Relaxed crystal structures

ZnTiO3 (R3c), relaxed in PBE:
{"group": "R3c", "cell": {"a": 5.133, "c": 13.939}, "sites": [["Zn", "6a", 0, 0, 0.283], ["Ti", "6a", 0, 0, 0.0044], ["O", "18b", 0.0432, 0.3417, 0.0659]]}

MgZn2W3O12 (R3m), relaxed in PBE:
{"group": "R3m", "cell": {"a": 6.087, "c": 44.714}, "sites": [["Zn", "3a", 0, 0, 0], ["O", "3a", 0, 0, 0.0434], ["W", "3a", 0, 0, 0.0832], ["O", "9b", 0.1596, 0.8404, 0.0965], ["Zn", "3a", 0, 0, 0.4442], ["O", "3a", 0, 0, 0.4875], ["W", "3a", 0, 0, 0.5274], ["O", "9b", 0.1741, 0.8259, 0.2075], ["Mg", "3a", 0, 0, 0.2222], ["O", "3a", 0, 0, 0.2659], ["W", "3a", 0, 0, 0.3058], ["O", "9b", 0.8403, 0.1597, 0.319]]}
